Relaxed point defects in Tm5SbPd2 (I4/mcm)

Each is one defect in a periodic cell, named by the atoms that it adds and removes. Nearby atoms may have rearranged, and its site needn't be the most stable one. Unless it was free, the lattice is the bulk crystal's, which may come from another functional.

One interstitial H atom (HPd4Sb2Tm10), relaxed in r2SCAN with the lattice free:
17
Lattice="-7.5531 0 0 0 -7.5531 0 3.7765 3.7765 6.8125" pbc="T T T"
Pd -2.73 -6.517 0.012
Pd -4.811 -1.044 0.012
Tm -4.952 -6.376 1.948
Tm -1.165 -4.951 1.924
Tm -6.376 -2.609 1.924
Tm -2.589 -1.185 1.948
Sb -3.77 -3.78 3.406
H -3.77 -0.004 3.406
Sb 0.006 -0.004 3.406
Tm -1.165 -2.609 4.887
Tm 2.601 -1.185 4.863
Tm -2.589 1.177 4.863
Tm 1.177 2.602 4.887
Pd -2.73 -1.044 6.799
Tm 0.006 -0.004 6.812
Pd 2.742 1.036 6.799
Tm -3.77 3.773 6.812
